Relaxed point defects in Sr3Hf2O7 (Ccce)

Each is one defect in a periodic cell, named by the atoms that it adds and removes. Nearby atoms may have rearranged, and its site needn't be the most stable one. Unless it was free, the lattice is the bulk crystal's, which may come from another functional.

N in place of one O atom (Hf16NO55Sr24, charge +3, atomic moments summing to 1.5 μB), loosely relaxed in r2SCAN:
96
Lattice="0 0 11.457 2.8643 -10.6428 5.7285 11.4573 0 5.7285" pbc="T T T"
O 1.229 -3.482 3.106
Sr 5.762 -1.28 4.245
Hf 2.888 -3.272 4.301
O 2.729 -1.175 4.262
O 3.16 -5.402 4.539
O 4.557 -3.097 5.482
N 4.304 -8.372 5.886
O 1.649 -3.318 5.945
O 7.39 -3.413 5.994
O 4.981 -9.351 6.372
O 5.433 -5.343 7.128
Sr 2.82 -1.328 7.088
Sr 8.499 -1.328 7.123
Hf 5.833 -7.205 7.242
Sr 2.757 -5.202 7.221
Sr 8.71 -5.231 7.195
Hf 5.72 -3.166 7.156
Hf 11.467 -3.216 7.173
O 5.907 -1.149 7.21
O 11.711 -1.168 7.302
Sr 2.563 -9.457 7.476
O 7.428 -7.348 8.3
O 4.041 -3.146 8.327
O 9.794 -3.106 8.363
O 4.509 -7.765 8.663
O 10.286 -7.504 8.832
O 1.215 -3.433 8.816
O 6.913 -3.391 8.824
O 2.596 -9.503 10.028
O 8.409 -9.451 9.968
Hf 2.883 -7.411 10.026
O 3.155 -5.344 10.024
O 8.77 -5.319 9.953
Hf 2.881 -3.222 10.001
Hf 8.594 -3.212 10.018
Sr 11.556 -1.36 10.007
Sr 5.81 -1.302 9.994
O 2.71 -1.161 10.023
Sr 11.486 -9.34 10.124
Hf 8.626 -7.383 10.065
Sr 11.419 -5.313 10.08
O 8.377 -1.162 10.113
Sr 5.752 -5.19 10.173
Sr 5.79 -9.332 10.271
O 6.939 -7.218 11.206
O 4.526 -3.103 11.232
O 10.242 -3.142 11.237
O 12.774 -7.346 11.296
O 4.121 -7.58 11.644
O 9.828 -7.474 11.675
O 1.682 -3.359 11.687
O 7.376 -3.404 11.687
O 5.975 -9.475 12.848
Sr 2.907 -5.281 12.806
O 11.308 -5.308 12.834
Sr 2.806 -1.416 12.826
Sr 8.562 -1.33 12.825
O 11.535 -9.477 12.924
Sr 2.736 -9.351 12.855
Hf 5.746 -7.358 12.888
Hf 11.463 -7.372 12.928
O 5.544 -5.309 12.862
Sr 8.638 -5.288 12.939
Hf 5.732 -3.198 12.902
Hf 11.44 -3.209 12.895
O 11.639 -1.151 12.937
O 5.842 -1.126 12.941
Sr 8.649 -9.309 12.963
O 7.401 -7.267 14.095
O 13.12 -7.226 14.117
O 4.038 -3.23 14.068
O 9.787 -3.135 14.107
O 4.569 -7.472 14.585
O 10.256 -7.415 14.575
O 6.927 -3.336 14.559
Sr 5.979 -9.399 15.406
O 2.593 -9.473 15.522
Hf 2.817 -7.434 15.643
O 8.513 -9.464 15.684
Sr 5.746 -5.263 15.71
Sr 11.542 -1.287 15.672
Sr 11.438 -9.322 15.832
Hf 8.594 -7.375 15.779
O 8.721 -5.303 15.779
Sr 11.403 -5.293 15.781
Hf 8.59 -3.194 15.777
O 8.369 -1.144 15.867
O 6.827 -7.379 16.947
O 12.707 -7.24 16.976
O 10.273 -3.095 16.964
O 9.784 -7.434 17.438
O 11.542 -9.45 18.564
Hf 11.463 -7.34 18.613
O 11.255 -5.295 18.588
Sr 8.88 -9.316 18.772
O 13.151 -7.15 19.801

N in place of one O atom (Hf16NO55Sr24, atomic moments summing to 0.6 μB), loosely relaxed in r2SCAN:
96
Lattice="0 0 11.457 2.8643 -10.6428 5.7285 11.4573 0 5.7285" pbc="T T T"
O 1.173 -3.107 3.1
O 3.072 -1.16 4.178
O 2.62 -5.308 4.32
Hf 2.853 -3.229 4.291
Sr 5.643 -1.296 4.363
O 4.523 -3.37 5.494
O 4.035 -7.249 5.98
O 1.655 -3.1 5.953
O 7.419 -3.142 5.978
O 11.235 -1.157 7.046
Sr 2.919 -9.332 7.116
O 5.539 -1.17 7.118
O 5.494 -9.475 7.204
Hf 5.726 -7.411 7.151
Sr 2.829 -5.328 7.161
O 5.958 -5.323 7.152
Sr 8.57 -5.315 7.165
Hf 5.74 -3.24 7.167
Hf 11.453 -3.227 7.155
Sr 2.942 -1.408 7.241
Sr 8.654 -1.306 7.209
O 7.404 -7.537 8.338
O 9.777 -3.377 8.329
O 4.073 -3.446 8.368
O 4.535 -7.219 8.838
O 10.259 -7.232 8.828
O 1.199 -3.115 8.827
O 6.911 -3.109 8.844
Sr 11.388 -9.322 9.95
O 8.826 -1.15 9.945
O 3.084 -9.483 10.036
Sr 5.689 -9.313 9.975
Hf 2.862 -7.419 10.02
Hf 8.582 -7.383 10.01
Sr 5.767 -5.291 9.986
O 8.389 -5.298 9.979
Sr 11.477 -5.317 10.019
Hf 2.868 -3.242 10.047
Hf 8.598 -3.213 10.025
O 3.098 -1.171 9.952
O 8.782 -9.463 10.122
O 2.636 -5.329 10.072
Sr 5.667 -1.303 10.093
Sr 11.407 -1.305 10.121
O 12.632 -7.529 11.204
O 6.899 -7.408 11.187
O 4.551 -3.4 11.214
O 10.264 -3.414 11.21
O 4.037 -7.297 11.726
O 9.779 -7.223 11.692
O 1.684 -3.104 11.705
O 7.414 -3.095 11.701
Sr 8.665 -9.345 12.782
O 11.216 -1.161 12.822
O 5.498 -1.145 12.844
N 5.546 -9.521 12.883
O 11.243 -9.477 12.95
Sr 2.894 -9.331 12.885
Hf 11.452 -7.403 12.874
Hf 5.727 -7.341 12.877
Sr 2.824 -5.323 12.887
O 5.993 -5.282 12.927
Sr 8.58 -5.3 12.872
O 11.675 -5.318 12.891
Hf 5.732 -3.212 12.897
Hf 11.452 -3.232 12.894
Sr 2.915 -1.296 12.966
Sr 8.643 -1.302 12.964
O 7.359 -7.665 14.083
O 13.129 -7.508 14.077
O 4.052 -3.418 14.076
O 9.774 -3.389 14.068
O 10.246 -7.245 14.548
O 4.525 -7.171 14.565
O 6.906 -3.069 14.576
O 3.069 -9.467 15.75
Sr 5.648 -9.324 15.679
Sr 11.394 -9.335 15.656
Hf 2.859 -7.389 15.745
Hf 8.578 -7.419 15.738
O 8.339 -5.332 15.683
Sr 11.484 -5.339 15.75
O 8.815 -1.162 15.701
Sr 5.75 -5.288 15.754
Hf 8.588 -3.237 15.754
Sr 11.403 -1.308 15.833
O 8.836 -9.484 15.865
O 12.629 -7.551 16.931
O 6.903 -7.527 16.933
O 10.269 -3.428 16.921
O 9.772 -7.221 17.416
Sr 8.654 -9.325 18.534
Hf 11.45 -7.4 18.603
O 11.677 -5.315 18.602
O 11.243 -9.473 18.717
O 13.126 -7.493 19.799

N in place of one O atom (Hf16NO55Sr24, charge +2, atomic moments summing to 0.7 μB), loosely relaxed in r2SCAN:
96
Lattice="0 0 11.457 2.8643 -10.6428 5.7285 11.4573 0 5.7285" pbc="T T T"
O 1.207 -3.197 3.071
O 3.075 -1.153 4.062
Hf 2.881 -3.202 4.268
Sr 5.684 -1.253 4.273
O 2.691 -5.28 4.45
O 4.528 -3.224 5.508
O 1.646 -3.001 5.906
O 4.055 -7.311 5.97
O 7.409 -3.101 5.959
Sr 8.576 -5.266 7.029
O 5.552 -9.477 7.138
Sr 2.871 -9.33 7.143
Hf 5.727 -7.367 7.135
Sr 2.84 -5.309 7.146
O 5.931 -5.308 7.056
Hf 11.45 -3.228 7.149
O 11.251 -1.167 7.149
Hf 5.76 -3.193 7.163
Sr 3.001 -1.373 7.213
Sr 8.677 -1.313 7.227
O 5.607 -1.151 7.267
O 9.792 -3.5 8.367
O 4.09 -3.44 8.371
O 7.322 -7.54 8.495
O 4.536 -7.187 8.797
O 10.305 -7.146 8.834
O 6.926 -3.205 8.837
O 1.223 -3.106 8.785
Sr 5.684 -9.378 9.741
O 3.087 -9.479 9.939
Hf 8.75 -7.348 9.941
Sr 5.664 -5.188 9.94
O 8.787 -1.188 9.899
Sr 11.465 -9.336 9.959
Hf 2.895 -7.406 9.993
Sr 11.569 -5.237 10.03
Hf 2.857 -3.199 10.024
Hf 8.587 -3.241 10.034
Sr 5.698 -1.296 10.015
Sr 11.42 -1.317 10.035
O 3.07 -1.141 9.969
O 2.69 -5.315 10.118
O 8.714 -9.383 10.18
O 8.224 -5.39 10.216
O 12.613 -7.478 11.178
O 10.249 -3.417 11.209
O 4.522 -3.308 11.23
O 4.191 -7.332 11.649
O 9.713 -7.246 11.741
O 1.651 -3.085 11.665
O 7.406 -3.032 11.692
O 6.267 -9.293 12.172
O 6.02 -5.345 12.672
Sr 2.75 -9.324 12.822
Sr 2.809 -5.277 12.815
O 11.672 -5.282 12.839
O 11.185 -1.13 12.817
O 11.36 -9.451 12.94
Sr 8.78 -9.356 12.885
Hf 11.467 -7.354 12.873
Sr 8.622 -5.239 12.88
Hf 5.747 -3.201 12.874
Hf 11.461 -3.177 12.863
Sr 2.943 -1.332 12.913
O 5.553 -1.143 12.939
Hf 5.667 -7.289 13.035
Sr 8.627 -1.277 12.964
N 5.385 -9.512 13.209
O 7.456 -7.479 13.981
O 13.14 -7.432 14.074
O 4.101 -3.504 14.08
O 9.815 -3.366 14.092
O 10.292 -7.221 14.56
O 4.572 -7.06 14.625
O 6.915 -3.176 14.556
Sr 11.432 -9.33 15.628
O 3.004 -9.439 15.713
Hf 8.603 -7.389 15.711
Sr 11.496 -5.267 15.723
Hf 8.595 -3.204 15.74
O 8.752 -1.138 15.672
O 8.825 -9.462 15.782
Hf 2.836 -7.356 15.762
O 8.397 -5.309 15.78
Sr 5.755 -5.187 15.841
Sr 11.395 -1.304 15.764
Sr 5.593 -9.34 15.882
O 10.246 -3.355 16.941
O 12.718 -7.623 16.968
O 6.97 -7.532 16.97
O 9.796 -7.26 17.413
Sr 8.625 -9.308 18.476
O 11.672 -5.314 18.478
Hf 11.484 -7.37 18.555
O 11.282 -9.437 18.765
O 13.163 -7.384 19.783

One interstitial Ag atom (AgHf16O56Sr24, net moment 1 μB), relaxed in r2SCAN with the lattice free:
97
Lattice="11.5453 -0.0309 0.0135 -2.852 -10.5632 5.7793 0.0552 -21.1533 -0.0212" pbc="T T T"
O 7.066 -17.971 0.234
O 1.296 -17.85 0.217
O 4.636 -13.915 0.228
O 4.09 -7.458 0.243
O 7.445 -3.432 0.237
O 10.407 -14.073 0.254
O 9.855 -7.242 0.252
O 1.69 -3.441 0.253
Sr 6.157 -11.982 0.995
O 2.699 -11.707 1.015
Sr 2.5 -9.274 1.015
O 6.138 -9.506 1.062
O -0.02 -9.449 1.141
O 8.832 -11.755 1.198
Sr -0.005 -11.911 1.273
Sr 8.728 -9.295 1.325
Sr 2.864 -22.491 1.442
O 0.234 -22.333 1.368
O 3.007 -19.993 1.379
Hf 2.968 -17.896 1.447
Sr 5.834 -15.891 1.425
Hf 2.946 -13.701 1.443
Sr 2.928 -5.374 1.438
Hf 0.001 -3.257 1.448
Sr 8.631 -22.508 1.464
O 5.968 -22.362 1.456
O 8.846 -20.006 1.491
Sr 5.803 -19.858 1.469
Sr 0.09 -19.831 1.488
Hf 8.721 -17.906 1.497
Sr 0.183 -15.84 1.468
Hf 8.74 -13.825 1.453
Hf 5.793 -7.486 1.453
Hf -0.023 -7.374 1.46
Sr 8.653 -5.325 1.479
Hf 5.778 -3.309 1.475
O 8.481 -15.858 1.62
O 5.659 -5.397 1.616
O 2.872 -15.813 1.661
O -0.083 -5.333 1.681
O 4.121 -24.368 2.583
O 9.928 -24.269 2.645
O 4.652 -17.936 2.629
O -1.108 -17.78 2.609
Ag 4.516 -10.387 2.623
O 1.703 -7.485 2.644
O 1.243 -13.633 2.657
O 7.053 -13.57 2.665
O 7.491 -7.464 2.662
O 7.021 -24.51 3.149
O 1.242 -24.448 3.145
O 1.759 -18.032 3.129
O -1.18 -7.612 3.136
O 7.545 -18.01 3.18
O 9.902 -13.803 3.155
O 4.1 -13.61 3.166
O 4.651 -7.646 3.193
O 8.891 -26.515 4.082
O 5.879 -15.818 4.088
O 3.11 -26.52 4.162
O -0.171 -20.006 4.233
O 0.207 -15.853 4.224
Hf 2.976 -28.637 4.313
Hf 8.755 -28.567 4.328
Sr 0.037 -26.466 4.297
Sr 5.789 -26.517 4.291
Hf 2.952 -24.453 4.255
Hf 8.735 -24.458 4.323
Sr 0.029 -22.512 4.271
Sr 5.899 -22.502 4.28
O 2.953 -22.334 4.26
Sr 8.714 -19.885 4.301
Sr 3.08 -19.833 4.299
Hf 0.073 -17.905 4.285
Hf 5.823 -17.889 4.328
Sr 8.669 -15.881 4.319
Sr 2.959 -15.803 4.299
Hf 0.04 -13.772 4.343
Hf 5.817 -13.72 4.32
O 8.598 -22.374 4.404
O 5.754 -19.993 4.376
Sr 8.668 -11.923 4.488
Sr 2.788 -11.879 4.579
O 0.002 -11.721 4.585
O 8.569 -9.47 4.636
Sr 0.055 -9.272 4.559
Sr 6.023 -9.268 4.745
O 5.994 -11.727 4.792
O 2.588 -9.455 4.762
O -1.145 -24.537 5.528
O 4.64 -24.418 5.522
O 4.148 -17.717 5.534
O 1.307 -28.263 5.551
O 7.093 -28.297 5.581
O -1.609 -17.787 5.553
O 7.519 -13.983 5.56
O 1.73 -13.884 5.568

One O vacancy (Hf16O55Sr24), loosely relaxed in r2SCAN:
95
Lattice="0 0 11.457 2.8643 -10.6428 5.7285 11.4573 0 5.7285" pbc="T T T"
O 1.152 -3.287 3.132
O 2.852 -1.167 4.204
O 2.892 -5.321 4.306
Hf 2.864 -3.234 4.276
Sr 5.737 -1.299 4.305
O 4.548 -3.221 5.479
O 4.03 -7.388 5.994
O 7.438 -3.295 5.999
O 1.691 -3.24 5.984
O 5.724 -9.486 7.159
Sr 2.838 -9.331 7.162
Hf 5.726 -7.405 7.16
Sr 2.868 -5.314 7.155
O 5.715 -5.32 7.151
Sr 8.594 -5.331 7.166
Hf 5.745 -3.23 7.166
Hf 11.45 -3.236 7.159
Sr 2.863 -1.362 7.164
Sr 8.599 -1.317 7.152
O 5.832 -1.163 7.168
O 11.464 -1.162 7.163
O 7.423 -7.388 8.329
O 9.745 -3.272 8.318
O 4.038 -3.241 8.334
O 1.184 -3.234 8.841
O 4.565 -7.367 8.859
O 10.291 -7.357 8.86
O 6.884 -3.282 8.877
O 2.822 -9.482 9.975
O 8.646 -9.485 9.988
Sr 5.745 -9.336 9.956
Sr 11.454 -9.323 10.024
Hf 2.868 -7.411 10.023
Hf 8.593 -7.413 10.03
O 2.868 -5.32 10.045
Sr 5.735 -5.321 10.012
O 8.575 -5.327 10.036
Sr 11.452 -5.323 10.023
Hf 2.869 -3.235 10.043
Hf 8.591 -3.237 10.029
Sr 5.719 -1.308 10.02
Sr 11.46 -1.311 10.02
O 8.583 -1.163 10.022
O 2.865 -1.166 10.101
O 6.887 -7.421 11.196
O 12.619 -7.355 11.187
O 4.583 -3.281 11.184
O 10.298 -3.281 11.175
O 4.033 -7.412 11.731
O 9.766 -7.377 11.722
O 1.699 -3.281 11.731
O 7.441 -3.267 11.743
O 11.485 -9.48 12.89
Sr 2.798 -9.33 12.863
Sr 8.662 -9.329 12.912
Hf 5.729 -7.367 12.893
Hf 11.468 -7.396 12.889
Sr 2.838 -5.323 12.882
O 5.743 -5.344 12.882
Sr 8.617 -5.324 12.891
O 11.448 -5.314 12.896
Hf 5.731 -3.222 12.89
Hf 11.443 -3.231 12.883
Sr 2.858 -1.318 12.894
Sr 8.609 -1.312 12.888
O 5.722 -1.166 12.895
O 11.37 -1.162 12.884
O 7.427 -7.418 14.045
O 13.165 -7.343 14.047
O 4.024 -3.299 14.037
O 9.747 -3.279 14.049
O 4.571 -7.408 14.587
O 10.292 -7.388 14.583
O 6.875 -3.268 14.604
O 8.592 -5.328 15.73
Sr 11.459 -5.322 15.749
O 2.823 -9.483 15.79
O 8.647 -9.486 15.796
Sr 5.699 -9.335 15.829
Sr 11.453 -9.335 15.755
Hf 2.862 -7.411 15.752
Hf 8.59 -7.414 15.753
Sr 5.719 -5.31 15.782
Hf 8.591 -3.243 15.75
Sr 11.453 -1.305 15.752
O 8.578 -1.162 15.75
O 6.894 -7.369 16.92
O 12.626 -7.388 16.923
O 10.297 -3.262 16.906
O 9.753 -7.358 17.455
O 11.436 -9.482 18.623
Sr 8.616 -9.332 18.617
Hf 11.447 -7.399 18.617
O 11.454 -5.321 18.604
O 13.151 -7.37 19.784

One O vacancy (Hf16O55Sr24, charge +1, atomic moments summing to 0.3 μB), relaxed in r2SCAN:
95
Lattice="0 0 11.457 2.8643 -10.6428 5.7285 11.4573 0 5.7285" pbc="T T T"
O 1.181 -3.153 3.103
O 3.062 -1.161 4.177
O 2.699 -5.323 4.313
Hf 2.866 -3.235 4.283
Sr 5.674 -1.294 4.34
O 4.53 -3.348 5.496
O 4.065 -7.254 5.957
O 1.674 -3.119 5.956
O 7.408 -3.121 5.98
Sr 2.876 -9.331 7.106
Sr 2.826 -5.329 7.136
O 5.94 -5.314 7.143
O 11.24 -1.169 7.12
O 5.501 -9.476 7.172
Hf 5.723 -7.392 7.158
Sr 8.561 -5.33 7.151
Hf 5.738 -3.22 7.166
Hf 11.443 -3.235 7.163
Sr 8.661 -1.313 7.234
O 5.513 -1.153 7.158
Sr 2.927 -1.424 7.262
O 7.371 -7.553 8.384
O 4.06 -3.439 8.361
O 9.774 -3.437 8.352
O 4.531 -7.214 8.837
O 10.234 -7.223 8.822
O 1.213 -3.121 8.818
O 6.903 -3.135 8.848
Sr 5.654 -9.327 9.861
O 3.07 -1.156 9.94
O 8.804 -1.173 9.943
O 3.047 -9.484 10.024
Sr 11.418 -9.329 9.959
Hf 2.864 -7.41 10.019
Hf 8.581 -7.418 10.031
Sr 5.731 -5.254 9.959
Sr 11.498 -5.323 10.023
Hf 8.586 -3.236 10.034
O 8.855 -9.485 10.069
O 2.674 -5.324 10.122
O 8.315 -5.34 10.076
Hf 2.862 -3.233 10.051
Sr 5.669 -1.289 10.053
Sr 11.405 -1.319 10.073
O 12.652 -7.498 11.215
O 4.554 -3.363 11.214
O 10.257 -3.423 11.218
O 6.932 -7.699 11.281
O 4.077 -7.363 11.728
O 9.792 -7.235 11.694
O 1.672 -3.095 11.702
O 7.416 -3.091 11.718
Sr 2.732 -9.312 12.79
Sr 8.709 -9.325 12.797
O 11.245 -1.156 12.82
O 11.304 -9.475 12.945
Hf 11.463 -7.395 12.879
Hf 5.754 -7.271 12.885
Sr 2.796 -5.317 12.868
O 5.985 -5.328 12.852
Sr 8.639 -5.271 12.864
O 11.652 -5.311 12.891
Hf 5.733 -3.178 12.896
Hf 11.458 -3.227 12.889
O 5.52 -1.146 12.889
Sr 2.905 -1.308 12.97
Sr 8.653 -1.304 12.977
O 7.343 -7.688 14.102
O 13.135 -7.466 14.087
O 4.057 -3.438 14.061
O 9.793 -3.383 14.084
O 10.242 -7.258 14.545
O 4.563 -7.324 14.551
O 6.899 -3.133 14.575
Sr 11.406 -9.337 15.675
Hf 2.859 -7.413 15.74
Hf 8.58 -7.429 15.741
O 8.356 -5.338 15.708
Sr 11.478 -5.331 15.746
O 8.785 -1.17 15.686
O 3.026 -9.485 15.821
Sr 5.645 -9.32 15.84
Sr 5.735 -5.301 15.797
Hf 8.584 -3.242 15.758
Sr 11.388 -1.319 15.806
O 8.833 -9.487 15.879
O 10.259 -3.411 16.936
O 12.661 -7.556 16.962
O 6.928 -7.501 16.968
O 9.784 -7.232 17.416
Sr 8.67 -9.318 18.567
Hf 11.438 -7.382 18.609
O 11.675 -5.318 18.577
O 11.31 -9.47 18.696
O 13.121 -7.465 19.812

One O vacancy (Hf16O55Sr24, charge +2), loosely relaxed in r2SCAN:
95
Lattice="0 0 11.457 2.8643 -10.6428 5.7285 11.4573 0 5.7285" pbc="T T T"
O 1.191 -3.291 3.102
O 3.071 -5.346 4.183
Hf 2.881 -3.245 4.283
Sr 5.766 -1.272 4.31
O 2.812 -1.151 4.327
O 4.544 -3.213 5.491
O 4.105 -7.407 5.906
O 1.706 -3.403 5.972
O 7.412 -3.265 5.979
Sr 2.798 -9.325 7.14
Sr 2.9 -5.374 7.126
O 5.783 -5.292 7.144
Sr 8.671 -1.316 7.134
O 5.681 -9.47 7.168
Hf 5.73 -7.373 7.162
Sr 8.554 -5.343 7.194
Hf 5.742 -3.189 7.164
Hf 11.431 -3.232 7.152
Sr 2.867 -1.509 7.164
O 11.338 -1.165 7.179
O 5.591 -1.114 7.203
O 4.048 -3.392 8.35
O 9.758 -3.365 8.349
O 7.36 -7.457 8.405
O 4.52 -7.24 8.809
O 10.224 -7.249 8.817
O 1.208 -3.281 8.842
O 6.896 -3.179 8.852
O 2.848 -9.49 9.773
Sr 5.63 -9.299 9.842
Sr 5.688 -5.193 9.93
O 2.934 -1.136 9.868
O 8.821 -9.479 10.007
Sr 11.451 -9.309 10.038
Hf 2.875 -7.433 10.037
Sr 11.454 -5.309 10.026
Hf 2.866 -3.232 10.05
Hf 8.578 -3.223 10.041
Sr 5.684 -1.259 10.004
Sr 11.453 -1.299 10.018
O 8.657 -1.163 10.036
Hf 8.58 -7.423 10.051
O 8.384 -5.338 10.093
O 2.9 -5.337 10.267
O 12.699 -7.252 11.235
O 10.28 -3.314 11.209
O 4.575 -3.194 11.197
O 6.972 -7.798 11.365
O 4.208 -7.823 11.633
O 9.818 -7.273 11.682
O 7.422 -3.241 11.749
O 1.679 -3.117 11.709
Sr 8.802 -9.287 12.815
O 11.648 -1.138 12.828
O 11.471 -9.451 12.852
Sr 2.67 -9.311 12.945
Hf 11.481 -7.355 12.887
Hf 5.723 -7.282 12.884
O 5.68 -5.351 12.874
Sr 2.749 -5.213 12.92
Sr 8.709 -5.216 12.871
Hf 5.724 -3.153 12.892
Hf 11.47 -3.22 12.887
Sr 2.84 -1.296 12.943
Sr 8.516 -1.278 12.894
O 5.764 -1.123 12.946
O 11.361 -5.292 12.995
O 4.025 -3.208 14.037
O 7.26 -7.768 14.131
O 13.131 -7.28 14.109
O 9.781 -3.12 14.054
O 4.484 -7.824 14.402
O 10.227 -7.465 14.527
O 6.872 -3.257 14.588
O 8.543 -5.336 15.558
Sr 11.457 -9.341 15.741
Hf 2.875 -7.439 15.725
Hf 8.584 -7.427 15.744
Sr 11.461 -5.361 15.75
Hf 8.588 -3.227 15.734
O 2.67 -9.503 15.799
Sr 11.428 -1.328 15.758
O 8.561 -1.161 15.785
Sr 5.756 -5.232 15.859
O 8.655 -9.484 15.969
Sr 5.778 -9.309 15.955
O 10.267 -3.316 16.913
O 12.691 -7.498 16.98
O 6.939 -7.302 16.968
O 9.787 -7.265 17.403
O 11.574 -5.299 18.522
Sr 8.672 -9.295 18.622
Hf 11.434 -7.36 18.62
O 11.433 -9.45 18.682
O 13.104 -7.307 19.822

One O vacancy (Hf16O55Sr24, charge +2), relaxed in HSE06:
95
Lattice="0 0 11.457 2.8643 -10.6428 5.7285 11.4573 0 5.7285" pbc="T T T"
O 1.208 -3.257 3.088
O 2.868 -5.321 4.295
Hf 2.87 -3.229 4.292
Sr 5.711 -1.33 4.336
O 2.867 -1.148 4.31
O 4.526 -3.263 5.496
O 4.054 -7.409 5.97
O 1.675 -3.238 5.97
O 7.381 -3.161 5.976
Sr 2.825 -9.357 7.049
Sr 2.868 -5.321 7.02
Sr 2.904 -1.287 7.047
O 5.797 -5.317 7.057
Hf 11.474 -3.261 7.132
O 11.574 -1.182 7.076
Hf 5.712 -7.388 7.185
Sr 8.597 -5.295 7.16
Hf 5.715 -3.245 7.181
Sr 8.608 -1.316 7.194
O 5.602 -1.168 7.215
O 5.664 -9.457 7.338
O 7.398 -7.338 8.371
O 4.01 -3.445 8.385
O 9.819 -3.176 8.359
O 10.294 -7.476 8.825
O 6.937 -3.289 8.83
O 4.492 -7.158 8.881
O 1.235 -3.481 8.882
O 2.866 -9.522 10.026
O 8.524 -9.507 9.996
Sr 5.847 -9.321 9.978
Hf 2.86 -7.599 10.022
Hf 8.63 -7.435 10.022
Sr 5.893 -5.32 10.028
O 8.691 -5.323 10.033
Sr 11.433 -5.323 10.021
Hf 8.622 -3.218 10.03
Hf 2.868 -3.044 10.023
Sr 11.484 -1.365 9.982
O 2.865 -1.12 10.039
O 8.514 -1.148 10.016
Sr 11.474 -9.312 10.063
Sr 5.838 -1.307 10.077
O 6.943 -7.356 11.22
O 12.661 -7.377 11.225
O 4.5 -3.474 11.162
O 10.281 -3.149 11.237
O 9.806 -7.487 11.704
O 4.013 -7.191 11.653
O 1.717 -3.462 11.653
O 7.399 -3.286 11.685
O 5.648 -1.168 12.728
O 5.613 -9.461 12.813
O 11.381 -5.324 12.787
O 11.587 -9.474 12.949
Sr 8.58 -9.326 12.928
Hf 5.714 -7.382 12.862
Hf 11.472 -7.397 12.91
Sr 8.593 -5.347 12.889
Hf 11.475 -3.254 12.913
Hf 5.711 -3.234 12.871
Sr 8.625 -1.333 12.873
Sr 2.924 -9.361 12.989
Sr 2.868 -5.323 13.023
O 5.793 -5.316 12.979
Sr 2.811 -1.28 12.985
O 11.522 -1.184 13.061
O 7.367 -7.463 14.088
O 13.175 -7.189 14.115
O 9.788 -3.299 14.1
O 4.04 -3.236 14.065
O 4.521 -7.385 14.544
O 10.248 -7.356 14.558
O 6.893 -3.166 14.552
O 8.673 -9.494 15.742
Sr 5.701 -9.278 15.711
Sr 11.338 -1.322 15.709
O 8.664 -1.135 15.731
O 2.865 -9.494 15.762
Sr 11.346 -9.336 15.804
Hf 2.859 -7.414 15.75
Hf 8.564 -7.424 15.76
Sr 5.754 -5.319 15.751
O 8.499 -5.319 15.759
Sr 11.295 -5.323 15.755
Hf 8.557 -3.207 15.75
O 12.688 -7.171 16.893
O 10.244 -3.29 16.948
O 6.904 -7.491 16.965
O 9.786 -7.356 17.414
O 11.529 -9.475 18.461
Sr 8.567 -9.31 18.607
Hf 11.476 -7.409 18.599
O 11.387 -5.327 18.71
O 13.145 -7.406 19.794

One O vacancy (Hf16O55Sr24, charge +1, atomic moments summing to 0.4 μB), relaxed in HSE06:
95
Lattice="0 0 11.457 2.8643 -10.6428 5.7285 11.4573 0 5.7285" pbc="T T T"
O 1.181 -3.26 3.117
O 2.862 -5.318 4.297
Hf 2.867 -3.227 4.295
Sr 5.712 -1.32 4.32
O 2.861 -1.147 4.296
O 4.548 -3.258 5.472
O 4.037 -7.393 5.987
O 1.693 -3.238 5.988
O 7.411 -3.197 5.989
Sr 2.829 -9.335 7.087
Sr 2.867 -5.318 7.083
O 5.763 -5.316 7.091
Hf 11.465 -3.241 7.146
Sr 2.906 -1.299 7.094
Hf 5.721 -7.398 7.169
Sr 8.593 -5.301 7.156
Hf 5.723 -3.234 7.168
Sr 8.606 -1.312 7.186
O 5.658 -1.157 7.18
O 11.504 -1.163 7.157
O 5.703 -9.471 7.267
O 7.418 -7.344 8.343
O 4.011 -3.342 8.341
O 9.781 -3.234 8.337
O 10.297 -7.423 8.845
O 6.91 -3.28 8.848
O 4.544 -7.28 8.879
O 1.186 -3.35 8.88
O 2.871 -9.493 10.034
O 8.555 -9.496 9.986
Sr 5.802 -9.319 9.979
Sr 11.463 -9.314 10.047
Hf 2.863 -7.519 10.023
Hf 8.611 -7.42 10.024
Sr 5.811 -5.319 10.029
O 8.652 -5.32 10.045
Sr 11.441 -5.317 10.023
Hf 8.609 -3.223 10.028
Hf 2.868 -3.117 10.023
Sr 11.474 -1.335 9.994
O 2.878 -1.143 10.016
O 8.55 -1.149 9.998
Sr 5.798 -1.308 10.071
O 6.913 -7.37 11.2
O 12.639 -7.382 11.201
O 4.546 -3.351 11.165
O 10.293 -3.19 11.205
O 9.777 -7.44 11.716
O 4.013 -7.298 11.703
O 1.719 -3.326 11.703
O 7.421 -3.267 11.708
O 11.426 -5.319 12.823
O 5.691 -1.154 12.798
O 5.671 -9.471 12.887
O 11.521 -9.479 12.915
Sr 2.906 -9.338 12.935
Sr 8.588 -9.324 12.92
Hf 5.723 -7.392 12.876
Hf 11.464 -7.402 12.897
O 5.757 -5.312 12.93
Sr 8.595 -5.334 12.884
Hf 5.721 -3.225 12.878
Hf 11.466 -3.236 12.897
Sr 2.83 -1.295 12.943
Sr 8.613 -1.323 12.885
Sr 2.866 -5.317 12.96
O 11.472 -1.163 12.995
O 7.407 -7.404 14.064
O 13.178 -7.302 14.069
O 9.769 -3.292 14.073
O 4.033 -3.239 14.057
O 4.549 -7.369 14.573
O 10.276 -7.352 14.575
O 6.89 -3.203 14.574
O 8.648 -9.485 15.724
Sr 5.705 -9.301 15.723
Sr 11.377 -1.316 15.706
O 8.645 -1.139 15.723
O 2.882 -9.488 15.758
Sr 11.381 -9.327 15.798
Hf 2.863 -7.409 15.751
Hf 8.578 -7.412 15.757
Sr 5.745 -5.317 15.752
O 8.532 -5.314 15.771
Sr 11.375 -5.317 15.756
Hf 8.574 -3.214 15.752
O 6.894 -7.449 16.933
O 12.64 -7.293 16.893
O 10.274 -3.27 16.928
O 9.767 -7.364 17.437
O 11.48 -9.482 18.533
Sr 8.583 -9.313 18.619
Hf 11.467 -7.409 18.607
O 11.436 -5.322 18.658
O 13.156 -7.402 19.784
